Relaxed structures: amorphous SiO2/HfO2 with an oxide layer of 75% Ti and 25% B

Each slab has the added oxide between SiO2 below and HfO2 above. Learned potentials melted, quenched and relaxed it. DFT then relaxed only its middle, for up to 12 steps.

A slab (B2Hf24O111Si24Ti6), relaxed in r2SCAN:
167
Lattice="10.5 0 0 0 10.5 0 0 0 29" pbc="T T F"
O 6.88 1.986 5.415
O 9.453 3.037 5.405
O 0.9 5.006 5.509
O 8.8 5.603 5.63
O 7.811 8.13 5.65
O 8.746 0.333 5.788
O 3.539 5.602 5.806
O 6.226 5.941 5.909
Si 8.409 1.913 5.991
Si 9.922 4.499 6.025
O 1.839 7.519 6.019
O 4.389 0.881 6.068
O 4.967 3.49 6.114
Si 5.539 1.998 6.338
Si 2.026 5.938 6.272
Si 7.684 6.596 6.252
O 10.185 8.838 6.338
O 2.057 10.131 6.32
Si 4.941 5.082 6.425
Si 8.664 9.329 6.399
Si 1.22 8.806 6.762
Si 3.386 0.126 7.109
O 8.416 2.32 7.562
O 10.035 4.465 7.654
O 3.985 9.291 7.795
O 5.978 1.661 7.884
O 1.813 5.718 7.873
O 7.998 6.759 7.866
O 8.048 9.364 7.919
O 4.933 5.23 8.028
O 3.024 1.074 8.353
O 1.264 8.725 8.383
O 1.68 3.224 8.451
Si 0.859 4.606 8.568
O 5.887 7.891 8.577
Si 7.259 2.281 8.678
Si 7.469 8.053 8.718
Si 4.512 8.521 9.096
Si 2.738 2.33 9.287
O 6.701 3.683 9.289
Si 5.196 4.31 9.333
O 4.11 3.139 9.475
Si 0.695 9.009 9.832
O 10.09 10.194 9.777
O 7.957 1.415 9.876
O 0.232 4.956 10.018
O 3.77 7.467 10.045
O 4.819 9.809 10.092
O 7.87 8.14 10.265
O 0.194 7.567 10.354
O 4.977 5.245 10.627
Si 9.167 0.693 10.685
O 2.165 1.912 10.731
O 1.907 9.444 10.79
Si 0.695 6.162 10.98
O 2.273 5.807 11.093
Si 3.819 6.257 11.132
O 10.127 1.78 11.413
Si 7.703 8.802 11.735
Si 5.06 10.139 11.652
O 8.502 10.216 11.805
O 5.553 1.165 11.903
Si 1.153 1.826 12.002
O 6.178 9.081 12.149
Si 2.186 9.593 12.371
O 0.085 6.223 12.474
O 3.763 9.801 12.567
O 4.14 6.396 12.717
O 1.399 0.428 12.826
O 8.222 7.759 12.83
O 1.459 3.041 13.011
O 1.691 8.236 13.131
Ti 6.145 2.202 13.316
O 7.668 3.251 13.358
O 5.003 3.665 13.538
Si 0.648 7.123 13.701
Ti 4.845 5.376 14.07
O 6.287 6.447 14.428
Ti 7.866 7.325 14.544
O 6.5 1.067 14.619
O 10.098 8.014 14.616
O 1.121 5.974 14.739
Hf 1.746 3.803 14.811
Ti 8.194 3.958 14.932
O 8.898 5.784 14.947
O 9.835 10.309 15.088
O 10.249 3.596 15.258
O 3.507 5.012 15.329
B 0.109 9.205 15.274
O 7.556 8.722 15.701
Hf 8.047 0.303 15.766
O 8.532 2.303 16.035
O 6.85 4.409 15.978
O 1.244 9.027 15.982
O 2.347 2.435 16.054
Ti 10.374 5.728 16.312
B 9.674 3.045 16.523
O 1.356 4.755 16.8
O 9.195 4.327 17.203
Ti 3.18 4.877 17.267
O 10.448 2.435 17.502
O 0.352 7.018 17.526
O 6.11 10.185 17.549
O 4.959 4.198 17.602
O 8.373 6.774 17.603
O 8.695 10.249 17.56
O 5.912 6.982 17.747
Hf 1.857 1.831 17.921
Hf 6.993 5.236 17.875
Hf 1.745 8.546 17.93
Hf 7.373 8.608 17.936
O 3.107 6.511 18.055
O 1.08 10.448 18.134
O 3.691 1.362 18.599
O 2.719 3.68 18.685
O 3.583 8.907 18.788
Hf 5.005 10.463 19.122
Hf 9.769 0.129 19.252
Hf 4.593 3.216 19.314
Hf 9.708 3.439 19.312
Hf 9.719 6.789 19.307
Hf 4.645 7.123 19.263
O 8.681 1.744 19.494
O 8.31 5.003 19.453
O 8.71 8.667 19.454
O 0.428 5.165 19.748
O 5.623 5.191 19.712
O 0.759 8.377 19.677
O 6.003 8.645 19.722
O 5.885 1.722 19.764
O 0.752 1.837 19.769
O 4.715 3.422 21.392
O 9.964 3.417 21.384
O 4.715 6.922 21.391
O 9.963 6.92 21.384
O 4.716 10.424 21.391
O 9.965 10.422 21.388
O 1.995 3.423 21.579
O 7.244 3.424 21.585
O 1.994 6.921 21.584
O 7.244 6.925 21.591
O 1.996 10.421 21.582
O 7.246 10.426 21.586
Hf 0.88 1.671 21.865
Hf 6.13 1.674 21.875
Hf 0.882 5.17 21.866
Hf 6.132 5.174 21.876
Hf 0.882 8.671 21.867
Hf 6.133 8.675 21.874
Hf 3.466 3.421 22.974
Hf 8.72 3.421 22.972
Hf 3.469 6.92 22.976
Hf 8.722 6.922 22.975
Hf 3.468 10.421 22.974
Hf 8.719 10.424 22.974
O 10.018 1.672 23.344
O 10.018 5.17 23.341
O 4.766 8.671 23.347
O 10.018 8.667 23.343
O 2.323 1.674 23.391
O 4.766 1.671 23.351
O 7.575 1.675 23.399
O 2.323 5.171 23.396
O 4.766 5.173 23.35
O 7.577 5.172 23.402
O 2.324 8.672 23.397
O 7.576 8.678 23.401

A slab (B2Hf24O111Si24Ti6), relaxed in r2SCAN:
167
Lattice="10.5 0 0 0 10.5 0 0 0 30" pbc="T T F"
O 8.882 0.385 5.475
O 0.942 1.291 5.568
O 3.593 0.827 5.702
O 0.524 9.231 5.697
O 6.196 0.616 5.787
O 0.556 6.672 5.929
Si 10.387 0.167 6.055
O 2.601 3.229 6.21
Si 7.65 1.052 6.321
Si 2.325 1.642 6.311
O 7.774 2.646 6.268
O 9.667 4.363 6.426
O 2.803 8.039 6.434
O 5.389 7.23 6.617
Si 1.197 8.036 6.55
Si 4.857 0.524 6.685
O 7.023 5.058 6.691
Si 8.195 3.984 7.047
O 4.294 5.002 7.022
Si 0.125 5.529 6.996
Si 5.708 5.776 7.279
Si 4.173 8.086 7.294
Si 2.924 4.26 7.425
O 4.696 9.592 7.387
O 10.269 0.291 7.665
O 1.544 5.079 7.656
O 7.701 0.554 7.873
O 2.305 1.253 7.914
O 4.858 1.587 7.943
O 9.619 6.216 8.089
O 0.794 8.129 8.147
O 8.339 3.732 8.644
O 8.791 8.791 8.569
Si 8.999 10.402 8.575
Si 3.509 1.893 8.821
O 3.242 3.494 8.83
O 3.883 7.493 8.788
Si 9.894 7.629 8.826
O 5.988 5.991 8.866
Si 4.742 6.552 9.807
O 8.753 0.239 10.162
O 3.817 1.162 10.243
Si 8.608 4.259 10.169
O 6.036 0.119 10.406
O 10.206 4.019 10.399
O 3.887 5.357 10.43
O 10.011 7.493 10.431
O 8.168 5.761 10.72
B 4.916 0.684 10.929
O 7.591 8.449 10.938
Si 7.499 10.08 11.02
O 7.779 3.25 11.091
O 5.075 7.412 11.16
O 5.423 3.373 11.311
Si 8.628 7.234 11.279
O 2.209 3.366 11.379
Si 0.671 3.801 11.678
Ti 3.822 4.113 11.798
B 6.672 3.166 11.873
O 4.788 0.757 12.338
O 0.739 5.262 12.4
O 7.513 0.036 12.555
O 0.038 2.641 12.617
Si 4.309 7.43 12.583
O 3.201 6.193 12.741
O 3.475 8.797 12.754
O 8.91 7.35 12.879
O 10.182 10.019 13.05
O 6.814 2.793 13.163
Si 1.665 6.144 13.368
Ti 3.546 10.441 13.503
Ti 0.248 1.168 13.645
O 3.999 3.614 13.605
O 1.084 7.636 13.571
O 5.399 7.23 13.745
O 2.019 0.84 13.874
Hf 6.403 1.008 13.867
Ti 10.004 8.456 13.856
O 1.744 5.441 14.798
O 4.671 10.454 14.846
Si 4.67 3.652 15.085
O 5.617 4.969 15.138
Si 5.56 6.575 15.224
O 10.039 1.493 15.252
O 7.213 0.284 15.489
O 5.523 2.305 15.494
O 7.035 7.023 15.736
O 10.079 8.898 15.704
O 9.533 6.14 16.213
O 4.35 7.074 16.18
O 3.544 3.844 16.253
Hf 0.921 5.619 16.515
Hf 5.832 0.57 16.83
O 0.464 3.754 16.794
Si 8.08 6.462 16.83
O 1.452 0.218 16.935
O 1.659 7.533 16.944
Hf 0.194 1.933 17.045
Ti 0.605 9.022 17.153
O 7.4 5.148 17.612
O 4.404 9.635 17.602
O 4.327 1.661 17.892
O 8.178 7.53 18.024
Hf 3.705 7.678 17.953
Ti 3.012 0.374 18.197
Hf 3.552 3.587 18.182
O 2.236 5.357 18.222
O 7.16 0.495 18.288
O 1.894 2.154 18.402
O 2.207 9.137 18.612
O 9.548 2.168 18.701
O 5.39 6.818 18.67
O 5.308 4.192 18.827
Si 6.264 5.479 18.782
O 10.086 9.176 18.803
O 9.942 5.672 19.244
Hf 8.48 0.526 19.717
Hf 8.93 3.937 19.834
Hf 8.995 7.547 19.789
O 3.02 7.219 20.04
O 2.924 0.486 20.11
O 7.316 5.516 20.097
Hf 1.47 5.666 20.104
O 2.886 3.825 20.208
O 7.622 2.29 20.339
Hf 1.29 9.264 20.344
Hf 1.394 2.149 20.372
O 7.764 9.152 20.36
O 0.236 0.495 20.511
O 0.312 3.802 20.582
O 0.446 7.483 20.619
O 4.962 2.139 21.434
O 4.967 9.15 21.39
O 4.954 5.641 21.463
O 8.47 4.059 21.849
O 8.356 0.463 21.916
O 8.423 7.239 21.853
Hf 3.99 7.38 21.911
Hf 4.057 0.393 21.994
O 2.52 2.099 22.045
Hf 4.026 3.903 21.98
O 2.448 5.645 21.987
O 2.499 9.166 21.997
Hf 6.911 2.151 22.259
Hf 6.91 5.655 22.259
Hf 6.911 9.152 22.262
O 6.02 0.402 22.884
O 10.496 2.142 22.916
O 6.022 3.902 22.877
O 10.495 5.648 22.918
O 6.02 7.402 22.886
O 10.495 9.146 22.927
Hf 9.432 0.4 23.632
Hf 9.434 3.901 23.619
Hf 9.433 7.4 23.628
O 3.073 0.398 23.805
O 3.075 3.902 23.804
O 3.077 7.4 23.815
Hf 1.746 2.147 23.852
Hf 1.747 5.649 23.854
Hf 1.748 9.146 23.857
O 8.218 2.15 23.978
O 8.216 5.644 23.974
O 8.216 9.146 23.985
O 0.707 0.401 24.701
O 0.707 3.895 24.692
O 0.706 7.395 24.699

A slab (B2Hf24O111Si24Ti6), relaxed in r2SCAN:
167
Lattice="10.5 0 0 0 10.5 0 0 0 29" pbc="T T F"
O 8.595 2.858 5.278
O 10.207 0.818 5.542
O 0.786 3.398 5.454
O 5.875 2.416 5.599
O 2.65 5.409 5.616
O 3.262 2.797 5.753
O 3.583 8.041 5.826
O 1.741 9.798 5.818
Si 10.053 2.413 5.88
O 4.184 0.282 6.038
Si 7.246 3.088 6.179
Si 2.167 3.931 6.157
O 9.866 8.601 6.236
Si 4.482 1.883 6.283
O 5.073 6.066 6.39
Si 3.532 6.531 6.43
O 7.477 7.368 6.428
Si 3.209 9.513 6.413
Si 0.245 10.005 6.352
O 7.181 4.684 6.461
Si 6.567 6.095 6.965
Si 8.673 8.107 7.26
O 10.048 2.59 7.49
O 7.49 2.323 7.588
O 2.063 4.099 7.792
O 4.572 2.184 7.872
O 0.291 10.341 7.942
O 2.935 6.519 7.95
O 3.147 9.309 8.016
O 8.343 9.506 8.055
Si 8.811 2.454 8.51
O 8.938 7.068 8.529
O 6.499 6.269 8.585
Si 2.335 5.307 8.862
Si 9.527 10.202 8.952
Si 5.017 1.687 9.319
O 5.017 0.073 9.36
O 9.02 1.147 9.413
O 8.93 3.751 9.431
Si 3.71 9.618 9.499
Si 7.635 6.791 9.614
O 1.026 5.82 9.666
O 6.445 2.21 9.896
O 3.425 4.864 9.96
O 10.011 9.386 10.26
O 2.528 10.448 10.258
O 3.93 2.245 10.376
O 4.174 8.355 10.392
O 6.781 7.846 10.55
O 8.101 5.743 10.734
Si 8.827 4.325 10.927
Si 0.742 5.892 11.272
Si 6.969 2.034 11.42
Si 5.348 7.74 11.38
Si 3.588 5.215 11.538
O 7.687 0.604 11.629
O 10.261 4.637 11.628
Si 2.013 0.349 11.726
O 4.862 6.193 11.671
O 0.004 7.257 11.695
Si 10.417 8.854 11.738
O 7.959 3.265 11.788
O 0.792 1.419 11.894
Si 4.135 2.337 11.974
O 2.169 5.844 12.035
O 1.346 9.462 12.282
O 5.665 2.052 12.377
O 3.751 3.842 12.398
O 3.236 1.094 12.583
O 5.406 8.447 12.826
O 9.248 9.297 12.778
Si 8.441 0.171 12.994
B 0.351 1.521 13.224
O 9.481 1.401 13.397
O 7.424 0.365 14.214
O 1.186 1.588 14.269
O 6.793 3.465 14.557
Ti 4.957 8.666 14.664
O 4.03 10.181 14.836
Ti 7.815 2.068 14.954
Hf 2.92 1.228 15.213
O 4.045 2.831 15.361
O 3.8 7.452 15.448
O 9.381 2.759 15.632
O 8.704 5.694 15.644
O 6.276 8.76 15.84
Ti 5.6 3.504 16.038
O 1.79 8.397 16.345
O 6.706 1.94 16.404
B 2.863 7.536 16.426
O 9.05 8.703 16.39
Ti 9.597 7.029 16.505
Ti 9.42 4.258 16.563
O 0.453 5.479 16.581
O 5.919 5.182 16.741
O 2.388 0.868 17.054
O 2.965 6.8 17.643
Hf 7.256 8.911 17.558
O 8.046 3.999 17.906
O 8.218 6.884 17.869
O 8.097 0.252 17.96
O 5.231 3.136 18.013
O 0.042 3.574 18.14
O 2.559 3.687 18.148
O 0.234 0.24 18.227
O 0.21 7.29 18.238
Hf 1.262 9.051 18.175
O 5.591 10.479 18.216
Ti 6.717 5.629 18.323
O 5.852 7.341 18.309
Hf 6.676 1.682 18.437
Hf 1.483 5.385 18.401
Hf 1.416 1.983 18.463
O 2.968 9.018 19.174
Hf 4.241 7.179 19.514
Hf 4.049 3.611 19.579
O 8.172 8.863 19.599
Hf 4.266 0.048 19.703
Hf 9.287 0.157 19.654
O 2.945 1.712 19.715
Hf 9.197 3.737 19.71
Hf 9.268 7.188 19.739
O 8.152 1.976 19.826
O 5.468 5.309 19.825
O 2.989 5.513 19.832
O 8.104 5.479 19.938
O 0.181 1.936 20.15
O 0.201 5.374 20.057
O 0.194 8.941 20.124
O 5.443 1.846 20.153
O 5.241 8.852 20.271
O 4.276 0.141 21.787
O 9.526 0.147 21.781
O 4.272 3.645 21.785
O 9.521 3.647 21.782
O 4.274 7.145 21.788
O 9.524 7.139 21.784
O 1.551 0.14 21.983
O 6.803 0.141 21.974
O 1.55 3.641 21.987
O 6.799 3.641 21.975
O 1.551 7.135 21.986
O 6.801 7.142 21.976
Hf 0.437 1.891 22.268
Hf 5.685 1.891 22.265
Hf 0.435 5.388 22.274
Hf 5.685 5.391 22.264
Hf 0.438 8.889 22.268
Hf 5.685 8.892 22.269
Hf 3.022 0.139 23.372
Hf 8.273 0.141 23.364
Hf 3.023 3.639 23.373
Hf 8.27 3.64 23.366
Hf 3.023 7.138 23.375
Hf 8.27 7.14 23.366
O 4.316 1.89 23.738
O 9.564 1.893 23.737
O 4.319 5.391 23.741
O 9.564 5.39 23.746
O 4.316 8.893 23.744
O 9.564 8.894 23.735
O 1.874 1.889 23.799
O 7.122 1.891 23.792
O 1.876 5.388 23.805
O 7.123 5.391 23.79
O 1.874 8.887 23.797
O 7.124 8.892 23.792

A slab (B2Hf24O111Si24Ti6), relaxed in r2SCAN:
167
Lattice="10.5 0 0 0 10.5 0 0 0 29" pbc="T T F"
O 8.186 3.61 5.332
O 2.804 2.815 5.35
O 5.684 2.677 5.498
O 4.209 0.537 5.561
O 9.304 6.249 5.588
O 7.726 0.898 5.716
O 0.268 4.088 5.671
O 0.856 7.983 5.773
Si 4.201 2.12 5.923
Si 7.235 2.443 6.006
Si 9.264 4.665 6.005
O 8.827 8.846 6.014
O 6.186 9.282 5.994
O 3.549 8.567 6.081
Si 1.425 3.113 6.242
Si 9.853 7.605 6.324
Si 4.667 9.713 6.382
Si 7.643 9.903 6.407
O 0.707 1.694 6.636
Si 2.077 8.446 6.757
O 1.689 9.894 7.361
O 4.124 2.274 7.529
O 7.365 2.613 7.628
O 1.978 3.761 7.627
O 8.797 4.752 7.56
Si 0.971 0.713 7.919
O 2.145 7.383 7.989
O 10.065 7.369 7.951
O 4.688 10.034 7.971
O 7.71 10.076 8.018
Si 2.926 2.761 8.496
Si 7.881 3.848 8.546
O 10.11 0.345 8.681
O 1.993 1.491 8.926
Si 0.854 7.152 8.954
Si 8.701 10.358 9.246
O 6.545 4.385 9.316
Si 4.861 10.074 9.621
O 3.536 3.562 9.7
O 8.938 3.7 9.761
O 1.239 5.784 9.807
O 8.608 8.938 9.993
O 5.86 0.724 10.189
O 0.522 8.174 10.181
O 5.463 8.673 10.162
O 8.327 1.023 10.291
O 9.108 6.385 10.494
O 3.492 10.371 10.492
O 5.532 6.21 10.759
Si 9.535 7.932 10.824
Si 6.208 4.774 10.87
Si 9 4.809 10.941
Si 7.07 0.866 11.3
Si 3.595 3.502 11.275
Si 1.169 5.395 11.387
Si 5.459 7.668 11.425
O 5.109 3.842 11.644
O 10.384 4.445 11.674
O 7.586 4.738 11.737
O 3.006 2.139 11.938
O 2.51 4.558 11.876
Si 3.344 0.461 12.01
O 6.886 2.072 12.341
O 4.076 7.806 12.253
O 7.39 10.129 12.28
O 0.999 6.653 12.394
O 9.279 8.275 12.381
O 6.682 7.735 12.507
O 4.731 0.447 12.814
O 2.123 10.363 12.881
Si 7.842 8.773 12.998
O 0.522 2.076 13.34
Ti 5.768 1.687 13.79
Hf 2.104 3.187 13.983
Si 0.863 6.372 14.017
Ti 3.859 7.21 13.965
O 1.118 4.796 14.12
O 4.383 5.522 14.083
B 9.972 2.018 14.26
O 4.164 2.621 14.391
Ti 1.348 0.193 14.542
O 2.117 7.265 14.637
O 8.071 8.923 14.595
O 9.749 0.71 14.683
O 9.363 3.092 14.788
O 6.373 0.587 15.028
O 10.164 6.743 14.989
O 4.821 8.205 15.101
O 6.588 3.11 15.168
O 1.534 1.858 15.48
O 0.524 9.334 15.483
O 2.986 10.404 15.489
Hf 4.975 4.346 15.611
Ti 9.15 9.714 15.842
O 2.821 3.894 15.899
Hf 8.314 4.287 15.989
O 6.7 5.594 16.061
Ti 4.171 9.072 16.546
Hf 3.218 1.679 16.591
Hf 0.847 7.526 16.63
Hf 6.589 1.531 16.79
O 1.55 5.691 16.875
B 2.233 4.563 17.015
O 9.528 8.365 17.146
O 4.875 0.229 17.2
O 8.354 0.329 17.181
O 4.916 2.789 17.2
O 4.463 5.421 17.236
O 2.578 8.466 17.256
O 7.818 3.018 17.487
O 9.15 5.134 17.52
Ti 6.137 6.476 17.689
O 4.898 7.933 17.838
O 2.478 3.904 18.183
O 2.705 1.036 18.302
O 7.463 7.417 18.375
O 0.891 7.572 18.82
O 6.472 1.017 18.939
O 6.355 4.974 18.928
Hf 4.259 4.325 18.994
Hf 9.303 7.732 19.114
Hf 8.297 4.35 19.196
Hf 4.402 0.724 19.259
Hf 8.365 0.807 19.321
Hf 2.915 7.775 19.261
O 9.146 2.553 19.79
O 3.864 6.123 19.804
O 9.264 9.607 19.822
O 4.381 2.578 19.926
O 9.302 5.917 19.93
O 3.933 9.401 19.868
O 2.756 0.781 21.505
O 8.007 0.774 21.505
O 2.752 4.269 21.502
O 8.003 4.277 21.505
O 2.758 7.775 21.5
O 8.006 7.774 21.506
O 0.033 0.774 21.703
O 5.285 0.775 21.696
O 0.031 4.275 21.701
O 5.281 4.273 21.698
O 0.033 7.773 21.695
O 5.284 7.775 21.702
Hf 4.166 2.523 21.989
Hf 9.419 2.524 21.989
Hf 4.17 6.024 21.985
Hf 9.417 6.024 21.989
Hf 4.171 9.526 21.986
Hf 9.419 9.523 21.989
Hf 1.505 0.774 23.09
Hf 6.754 0.774 23.089
Hf 1.504 4.273 23.088
Hf 6.752 4.273 23.089
Hf 1.505 7.772 23.084
Hf 6.756 7.773 23.092
O 0.356 2.525 23.516
O 2.798 2.526 23.464
O 5.605 2.523 23.515
O 8.046 2.526 23.46
O 0.358 6.027 23.514
O 2.799 6.023 23.455
O 5.607 6.024 23.513
O 8.048 6.026 23.464
O 0.358 9.521 23.515
O 2.799 9.526 23.456
O 5.608 9.527 23.517
O 8.049 9.524 23.462

A slab (B2Hf24O111Si24Ti6), relaxed in r2SCAN:
167
Lattice="10.5 0 0 0 10.5 0 0 0 29" pbc="T T F"
O 7.322 1.73 5.313
O 6.641 9.567 5.392
O 9.236 10.458 5.421
O 0.609 8.67 5.537
O 7.77 4.581 5.63
O 7.495 7.1 5.578
O 1.306 0.767 5.781
O 10.034 6.24 5.844
Si 7.697 0.242 5.865
O 2.22 6.694 6.038
O 4.83 7.526 5.98
Si 6.352 8.117 6.124
Si 0.179 10.134 6.076
Si 7.357 3.101 6.219
Si 8.454 5.959 6.22
O 3.028 2.708 6.251
O 4.219 4.967 6.34
Si 0.727 7.261 6.338
Si 3.73 6.478 6.605
O 5.844 3.1 6.836
Si 1.938 1.7 6.953
Si 4.263 3.494 7.007
O 8.655 2.882 7.148
O 7.672 0.173 7.499
O 6.643 8.289 7.707
O 0.143 10.117 7.706
O 0.671 2.4 7.754
O 8.443 6.073 7.854
O 0.541 7.594 7.939
O 2.887 0.908 8.039
O 3.634 6.554 8.202
Si 9.725 2.888 8.335
Si 7.491 9.409 8.508
O 3.903 3.24 8.6
Si 0.024 8.908 8.787
O 10.012 4.357 8.97
O 8.902 8.761 8.972
Si 3.531 1.8 9.269
Si 9.19 5.771 9.32
O 9.376 1.898 9.601
O 6.58 9.8 9.734
Si 3.616 6.785 9.762
O 4.675 0.969 10.071
O 0.612 9.432 10.145
O 2.739 8.095 10.178
O 7.94 6.199 10.337
O 10.396 6.401 10.318
O 5.111 7.1 10.285
O 2.492 2.224 10.405
O 3.124 5.495 10.627
Si 5.628 10.427 10.842
Si 9.421 1.961 11.231
Si 1.751 8.923 11.156
O 8.353 3.124 11.591
Si 7.904 7.06 11.743
O 8.158 8.681 11.694
O 4.927 9.24 11.716
Si 5.096 7.636 11.819
O 6.631 0.552 11.935
O 0.336 2.336 11.911
O 2.282 10.253 11.874
O 9.139 0.534 11.958
Ti 1.95 1.551 11.963
Ti 0.275 6.397 12.131
Si 3.175 5.545 12.264
O 1.053 7.993 12.274
Si 7.9 10.121 12.43
O 6.443 7.029 12.469
O 3.817 7.022 12.62
O 1.653 5.308 12.73
O 9.032 6.394 12.706
B 8.014 3.608 12.821
O 6.784 4.233 12.864
O 4.183 4.484 12.948
O 2.953 1.946 13.386
Si 5.478 4.02 13.743
O 8.809 3.472 13.896
O 7.645 9.852 14.01
O 5.331 2.502 14.322
Ti 3.552 1.019 14.832
O 0.35 6.815 14.783
O 4.889 10.321 14.914
O 5.764 4.682 15.291
O 5.42 7.477 15.274
O 10.257 9.491 15.331
O 1.878 0.532 15.544
O 0.677 4.2 15.501
O 3.374 6.112 15.496
Ti 9.459 3.703 15.6
B 4.072 7.295 15.633
Hf 6.569 9.418 15.565
O 9.786 1.613 15.666
Ti 9.816 7.81 15.79
Si 0.323 0.387 15.922
O 8.552 5.259 15.95
O 7.897 7.8 15.978
Ti 5.69 2.933 16.143
Hf 1.512 5.83 16.17
O 3.414 8.296 16.309
O 3.958 1.986 16.359
Hf 6.815 6.15 16.402
O 7.41 2.652 16.465
O 7.509 10.424 17.085
O 0.252 7.288 17.29
O 0.015 0.275 17.577
Hf 8.722 1.494 17.616
O 9.71 3.309 17.684
O 5.595 7.413 17.754
O 5.097 3.399 17.875
O 5.085 10.464 17.962
O 1.502 5.118 18.102
Hf 3.879 8.672 18.201
Hf 3.78 1.587 18.349
O 7.203 5.404 18.383
O 2.688 10.303 18.672
O 2.015 2.239 18.976
Hf 0.533 3.646 19.134
O 2.636 7.455 19.073
O 7.433 1.784 19.17
Hf 0.793 6.998 19.295
Hf 0.89 0.194 19.425
Hf 6.306 3.715 19.399
O 7.612 8.74 19.431
Hf 6.526 10.378 19.374
Hf 6.491 7.076 19.485
O 10.129 1.75 19.846
O 0.081 8.863 19.82
O 4.974 1.893 19.919
O 10.216 5.353 19.944
O 5.087 8.757 19.926
O 5.251 5.323 19.98
O 0.984 0.072 21.548
O 6.233 0.072 21.537
O 0.983 3.57 21.544
O 6.231 3.575 21.538
O 0.985 7.075 21.543
O 6.232 7.071 21.536
O 3.705 0.075 21.73
O 8.958 0.073 21.738
O 3.702 3.573 21.729
O 8.957 3.574 21.737
O 3.706 7.073 21.737
O 8.955 7.076 21.732
Hf 4.822 1.825 22.017
Hf 10.074 1.824 22.029
Hf 4.819 5.322 22.019
Hf 10.07 5.326 22.023
Hf 4.822 8.825 22.017
Hf 10.074 8.823 22.028
Hf 2.24 0.072 23.129
Hf 7.486 0.071 23.123
Hf 2.236 3.571 23.127
Hf 7.483 3.573 23.124
Hf 2.236 7.073 23.128
Hf 7.483 7.072 23.122
O 0.941 1.824 23.505
O 3.385 1.823 23.546
O 6.19 1.825 23.491
O 0.938 5.327 23.495
O 3.38 5.319 23.548
O 6.186 5.324 23.494
O 8.628 5.325 23.547
O 0.944 8.822 23.503
O 3.386 8.826 23.547
O 6.19 8.824 23.491
O 8.63 1.823 23.55
O 8.632 8.821 23.55
